Relaxed surfaces of K3AuPt6B2 (R-3m)

Miller indices refer to the conventional cell with roughly a = 5.6 Å, c = 23.2 Å. A slab's termination, or an adsorbate's site, needn't be the most stable one. Unless it was free, the lattice is the bulk crystal's, which may come from another functional.

A (0001) slab (4 Au, 8 B, 12 K and 24 Pt atoms), relaxed in r2SCAN:
48
Lattice="5.616 0 0 0 9.7272 0 0 0 31.0518" pbc="T T F"
Au 0 0.031 7.969
K 2.808 1.765 8.125
K 0 6.42 8.169
Pt 0 1.658 10.194
Pt 1.403 4.083 10.184
Pt 4.213 4.083 10.184
Pt 2.808 6.466 10.195
Pt 1.407 8.9 10.197
Pt 4.209 8.9 10.197
K 2.808 1.638 11.616
B 0 3.278 11.617
K 0 6.486 11.647
B 2.808 8.101 11.62
B 0 0.009 11.674
B 2.808 4.858 11.654
Pt 0 1.651 13.094
Pt 1.398 4.067 13.139
Pt 4.218 4.067 13.139
Pt 2.808 6.498 13.147
Pt 1.41 8.917 13.109
Pt 4.206 8.917 13.109
K 2.808 1.619 14.918
K 0 6.496 14.931
Au 0 3.22 15.524
Au 2.808 8.129 15.528
K 0 0.002 16.134
K 2.808 4.852 16.12
Pt 1.398 2.431 17.943
Pt 4.218 2.431 17.943
Pt 0 4.85 17.904
Pt 1.41 7.281 17.913
Pt 4.206 7.281 17.913
Pt 2.808 9.698 17.958
B 2.808 1.612 19.378
B 0 3.247 19.432
K 2.808 4.862 19.405
B 0 6.491 19.398
B 2.808 8.071 19.435
K 0 9.711 19.436
Pt 1.401 2.448 20.855
Pt 4.215 2.448 20.855
Pt 0 4.882 20.856
Pt 1.405 7.266 20.868
Pt 4.211 7.266 20.868
Pt 2.808 9.69 20.858
K 2.808 4.929 22.882
K 0 9.583 22.926
Au 2.808 1.59 23.083

A (0001) slab with H added as an adsorbate (8 Au, 16 B, 1 H, 24 K and 48 Pt atoms), relaxed in r2SCAN with the first 50 atoms held:
97
Lattice="5.616 9.7272 0 -5.616 9.7272 0 0 0 31.0518" pbc="T T F"
Au 0 0.031 6.719
Au 0 9.758 6.719
K 0 6.42 6.919
K -2.808 11.492 6.875
K 2.808 11.492 6.875
K 0 16.147 6.919
Pt 0 1.658 8.944
Pt -1.403 4.083 8.934
Pt 1.403 4.083 8.934
Pt -2.808 6.466 8.945
Pt 2.808 6.466 8.945
Pt -4.209 8.9 8.947
Pt -1.407 8.9 8.947
Pt 1.407 8.9 8.947
Pt 4.209 8.9 8.947
Pt 0 11.385 8.944
Pt -1.403 13.81 8.934
Pt 1.403 13.81 8.934
B 0 0.009 10.424
B 0 3.278 10.367
K 0 6.486 10.397
B -2.808 8.101 10.37
B 2.808 8.101 10.37
B 0 9.736 10.424
K -2.808 11.365 10.366
K 2.808 11.365 10.366
B 0 13.005 10.367
B -2.808 14.585 10.404
B 2.808 14.585 10.404
K 0 16.213 10.397
Pt 0 1.651 11.844
Pt 0 11.378 11.844
Pt -1.398 4.067 11.889
Pt 1.398 4.067 11.889
Pt -2.808 6.498 11.897
Pt 2.808 6.498 11.897
Pt -4.206 8.917 11.859
Pt -1.41 8.917 11.859
Pt 1.41 8.917 11.859
Pt 4.206 8.917 11.859
Pt -1.398 13.795 11.889
Pt 1.398 13.795 11.889
K 0 6.496 13.681
K -2.808 11.347 13.668
K 2.808 11.347 13.668
K 0 16.223 13.681
Au 0 3.22 14.274
Au -2.808 8.129 14.278
Au 2.808 8.129 14.278
Au 0 12.947 14.274
K 0 9.726 14.874
K -2.818 14.565 14.87
K 2.818 14.565 14.87
K 0 19.44 14.872
Pt -1.408 7.264 16.639
Pt 1.408 7.264 16.639
Pt 0 14.552 16.644
Pt -2.806 9.662 16.695
Pt 2.806 9.662 16.695
Pt -4.209 12.107 16.674
Pt -1.393 12.133 16.693
Pt 1.393 12.133 16.693
Pt 4.209 12.107 16.674
Pt -1.41 16.976 16.651
Pt 1.41 16.976 16.651
Pt 0 4.79 16.78
B 0 6.493 18.104
B -2.809 11.306 18.116
B 2.809 11.306 18.116
B 0 16.176 18.142
B 0 3.14 18.164
B -2.813 8.042 18.165
B 2.813 8.042 18.165
K 0 9.684 18.171
B 0 12.951 18.176
K -2.793 14.557 18.151
K 2.793 14.557 18.151
K 0 19.392 18.161
Pt 0 4.831 19.606
Pt -1.414 7.243 19.58
Pt 1.414 7.243 19.58
Pt -2.812 9.66 19.589
Pt 2.812 9.66 19.589
Pt -4.21 12.116 19.583
Pt -1.397 12.139 19.597
Pt 1.397 12.139 19.597
Pt 4.21 12.116 19.583
Pt 0 14.575 19.604
Pt -1.398 16.961 19.607
Pt 1.398 16.961 19.607
H 0 4.691 21.193
K -2.814 4.891 21.613
K 2.814 4.891 21.613
K 0 9.526 21.656
K 0 19.283 21.657
Au -2.779 11.263 21.821
Au 2.779 11.263 21.821

A (0001) slab with H added as an adsorbate (8 Au, 16 B, 1 H, 24 K and 48 Pt atoms), relaxed in r2SCAN with the first 50 atoms held:
97
Lattice="5.616 9.7272 0 -5.616 9.7272 0 0 0 31.0518" pbc="T T F"
Au 0 0.031 6.719
Au 0 9.758 6.719
K 0 6.42 6.919
K -2.808 11.492 6.875
K 2.808 11.492 6.875
K 0 16.147 6.919
Pt 0 1.658 8.944
Pt -1.403 4.083 8.934
Pt 1.403 4.083 8.934
Pt -2.808 6.466 8.945
Pt 2.808 6.466 8.945
Pt -4.209 8.9 8.947
Pt -1.407 8.9 8.947
Pt 1.407 8.9 8.947
Pt 4.209 8.9 8.947
Pt 0 11.385 8.944
Pt -1.403 13.81 8.934
Pt 1.403 13.81 8.934
B 0 0.009 10.424
B 0 3.278 10.367
K 0 6.486 10.397
B -2.808 8.101 10.37
B 2.808 8.101 10.37
B 0 9.736 10.424
K -2.808 11.365 10.366
K 2.808 11.365 10.366
B 0 13.005 10.367
B -2.808 14.585 10.404
B 2.808 14.585 10.404
K 0 16.213 10.397
Pt 0 1.651 11.844
Pt 0 11.378 11.844
Pt -1.398 4.067 11.889
Pt 1.398 4.067 11.889
Pt -2.808 6.498 11.897
Pt 2.808 6.498 11.897
Pt -4.206 8.917 11.859
Pt -1.41 8.917 11.859
Pt 1.41 8.917 11.859
Pt 4.206 8.917 11.859
Pt -1.398 13.795 11.889
Pt 1.398 13.795 11.889
K 0 6.496 13.681
K -2.808 11.347 13.668
K 2.808 11.347 13.668
K 0 16.223 13.681
Au 0 3.22 14.274
Au -2.808 8.129 14.278
Au 2.808 8.129 14.278
Au 0 12.947 14.274
K -5.614 9.727 14.877
K 0.003 9.73 14.875
K -2.817 14.57 14.871
K 2.812 14.575 14.862
Pt -1.408 7.281 16.639
Pt -0.003 14.564 16.643
Pt 1.407 16.992 16.646
Pt -0.009 4.84 16.704
Pt 1.41 7.275 16.651
Pt -2.798 9.676 16.695
Pt 2.813 9.679 16.698
Pt -4.217 12.138 16.732
Pt -1.39 12.145 16.697
Pt 1.398 12.148 16.685
Pt 4.218 12.143 16.675
Pt -1.41 16.991 16.65
B 0.005 6.5 18.12
B -2.8 11.313 18.119
B 2.813 11.327 18.108
K 2.801 14.577 18.135
B 0.005 16.194 18.137
B 0 3.231 18.164
B -2.814 8.052 18.159
B 2.816 8.055 18.167
K 0.008 9.697 18.175
B 0.004 12.967 18.171
K -2.801 14.578 18.154
K 0.005 19.415 18.167
Pt 1.406 2.454 19.648
Pt 0.015 4.862 19.648
Pt -1.4 7.239 19.58
Pt 1.42 7.253 19.603
Pt -2.806 9.677 19.579
Pt 2.815 9.674 19.587
Pt 4.204 12.148 19.56
Pt -1.388 12.156 19.597
Pt 1.4 12.159 19.593
Pt 0.011 14.594 19.596
Pt -1.39 16.981 19.603
Pt 1.41 16.976 19.601
H 0.675 3.68 20.766
K -2.795 4.908 21.604
K -2.681 14.672 21.647
K 0.02 9.521 21.661
K 0.015 19.299 21.65
Au -2.736 11.256 21.83
Au 2.798 11.281 21.812

A (0001) slab with H added as an adsorbate (8 Au, 16 B, 1 H, 24 K and 48 Pt atoms), relaxed in r2SCAN with the first 50 atoms held:
97
Lattice="5.616 9.7272 0 -5.616 9.7272 0 0 0 31.0518" pbc="T T F"
Au 0 0.031 6.719
Au 0 9.758 6.719
K 0 6.42 6.919
K -2.808 11.492 6.875
K 2.808 11.492 6.875
K 0 16.147 6.919
Pt 0 1.658 8.944
Pt -1.403 4.083 8.934
Pt 1.403 4.083 8.934
Pt -2.808 6.466 8.945
Pt 2.808 6.466 8.945
Pt -4.209 8.9 8.947
Pt -1.407 8.9 8.947
Pt 1.407 8.9 8.947
Pt 4.209 8.9 8.947
Pt 0 11.385 8.944
Pt -1.403 13.81 8.934
Pt 1.403 13.81 8.934
B 0 0.009 10.424
B 0 3.278 10.367
K 0 6.486 10.397
B -2.808 8.101 10.37
B 2.808 8.101 10.37
B 0 9.736 10.424
K -2.808 11.365 10.366
K 2.808 11.365 10.366
B 0 13.005 10.367
B -2.808 14.585 10.404
B 2.808 14.585 10.404
K 0 16.213 10.397
Pt 0 1.651 11.844
Pt 0 11.378 11.844
Pt -1.398 4.067 11.889
Pt 1.398 4.067 11.889
Pt -2.808 6.498 11.897
Pt 2.808 6.498 11.897
Pt -4.206 8.917 11.859
Pt -1.41 8.917 11.859
Pt 1.41 8.917 11.859
Pt 4.206 8.917 11.859
Pt -1.398 13.795 11.889
Pt 1.398 13.795 11.889
K 0 6.496 13.681
K -2.808 11.347 13.668
K 2.808 11.347 13.668
K 0 16.223 13.681
Au 0 3.22 14.274
Au -2.808 8.129 14.278
Au 2.808 8.129 14.278
Au 0 12.947 14.274
K 0.003 9.729 14.883
K 5.613 9.729 14.883
K -2.808 14.587 14.867
K 2.808 14.582 14.867
Pt 0.004 4.854 16.643
Pt -0.004 14.581 16.643
Pt -1.392 2.432 16.686
Pt 1.396 2.436 16.682
Pt -4.207 7.287 16.654
Pt -1.409 7.287 16.654
Pt 1.411 7.283 16.659
Pt 4.205 7.283 16.659
Pt -2.808 9.699 16.695
Pt 2.808 9.695 16.701
Pt -1.396 12.163 16.682
Pt 1.392 12.159 16.686
B -0.004 6.488 18.139
B -2.808 11.336 18.132
B 2.808 11.341 18.113
B 0.004 16.216 18.139
B 0.001 3.256 18.164
K -2.808 4.867 18.151
B -2.808 8.078 18.165
B 2.808 8.074 18.176
K -5.61 9.715 18.185
K -0.006 9.715 18.185
B -0.001 12.983 18.164
K -2.808 14.585 18.158
Pt -1.389 2.444 19.58
Pt 0.011 4.877 19.587
Pt -4.209 7.288 19.597
Pt -1.407 7.288 19.597
Pt 1.402 7.267 19.603
Pt -2.808 9.729 19.627
Pt 2.808 9.696 19.591
Pt -4.191 12.158 19.615
Pt -1.425 12.158 19.615
Pt 1.389 12.172 19.58
Pt -0.011 14.604 19.587
Pt -1.402 16.994 19.603
K -2.808 4.946 21.615
K 2.808 4.879 21.666
K -0.047 9.621 21.716
K 0.047 19.348 21.716
Au 2.808 11.333 21.8
Au -2.808 11.337 21.919
H -2.808 11.406 23.535

A (0001) slab with O2H added as an adsorbate (8 Au, 16 B, 1 H, 24 K, 2 O and 48 Pt atoms), relaxed in r2SCAN with the first 50 atoms held:
99
Lattice="5.616 9.7272 0 -5.616 9.7272 0 0 0 31.0518" pbc="T T F"
Au 0 0.031 6.719
Au 0 9.758 6.719
K 0 6.42 6.919
K -2.808 11.492 6.875
K 2.808 11.492 6.875
K 0 16.147 6.919
Pt 0 1.658 8.944
Pt -1.403 4.083 8.934
Pt 1.403 4.083 8.934
Pt -2.808 6.466 8.945
Pt 2.808 6.466 8.945
Pt -4.209 8.9 8.947
Pt -1.407 8.9 8.947
Pt 1.407 8.9 8.947
Pt 4.209 8.9 8.947
Pt 0 11.385 8.944
Pt -1.403 13.81 8.934
Pt 1.403 13.81 8.934
B 0 0.009 10.424
B 0 3.278 10.367
K 0 6.486 10.397
B -2.808 8.101 10.37
B 2.808 8.101 10.37
B 0 9.736 10.424
K -2.808 11.365 10.366
K 2.808 11.365 10.366
B 0 13.005 10.367
B -2.808 14.585 10.404
B 2.808 14.585 10.404
K 0 16.213 10.397
Pt 0 1.651 11.844
Pt 0 11.378 11.844
Pt -1.398 4.067 11.889
Pt 1.398 4.067 11.889
Pt -2.808 6.498 11.897
Pt 2.808 6.498 11.897
Pt -4.206 8.917 11.859
Pt -1.41 8.917 11.859
Pt 1.41 8.917 11.859
Pt 4.206 8.917 11.859
Pt -1.398 13.795 11.889
Pt 1.398 13.795 11.889
K 0 6.496 13.681
K -2.808 11.347 13.668
K 2.808 11.347 13.668
K 0 16.223 13.681
Au 0 3.22 14.274
Au -2.808 8.129 14.278
Au 2.808 8.129 14.278
Au 0 12.947 14.274
K 0 9.724 14.871
K -2.82 14.557 14.877
K 2.82 14.557 14.876
K 0 19.429 14.87
Pt -1.405 7.251 16.618
Pt 1.405 7.251 16.618
Pt 0 14.542 16.65
Pt -2.808 9.647 16.688
Pt 2.807 9.647 16.688
Pt -4.204 12.077 16.671
Pt -1.391 12.129 16.689
Pt 1.39 12.129 16.69
Pt 4.203 12.077 16.672
Pt -1.41 16.957 16.651
Pt 1.41 16.956 16.651
Pt 0 4.746 16.793
B 0 6.476 18.078
B -2.823 8.032 18.149
B 2.823 8.032 18.15
B -2.794 11.295 18.108
B 2.793 11.294 18.108
B 0 3.129 18.172
K 0 9.685 18.16
B 0 12.947 18.189
K -2.797 14.54 18.178
K 2.796 14.54 18.179
B 0 16.156 18.155
K 0 19.367 18.163
Pt -1.414 7.255 19.545
Pt 1.414 7.255 19.545
Pt -0.001 4.855 19.592
Pt -2.812 9.651 19.582
Pt 2.812 9.651 19.582
Pt -4.223 12.089 19.581
Pt -1.405 12.13 19.597
Pt 1.405 12.13 19.598
Pt 4.224 12.09 19.582
Pt -0.001 14.561 19.622
Pt -1.405 16.938 19.607
Pt 1.404 16.938 19.607
O -0.001 5.155 21.66
K 0.001 9.463 21.683
K 0 19.193 21.678
H -0.017 3.219 21.826
K -2.632 4.894 21.783
K 2.627 4.888 21.783
Au -2.79 11.229 21.809
Au 2.793 11.231 21.809
O 0 3.914 22.513
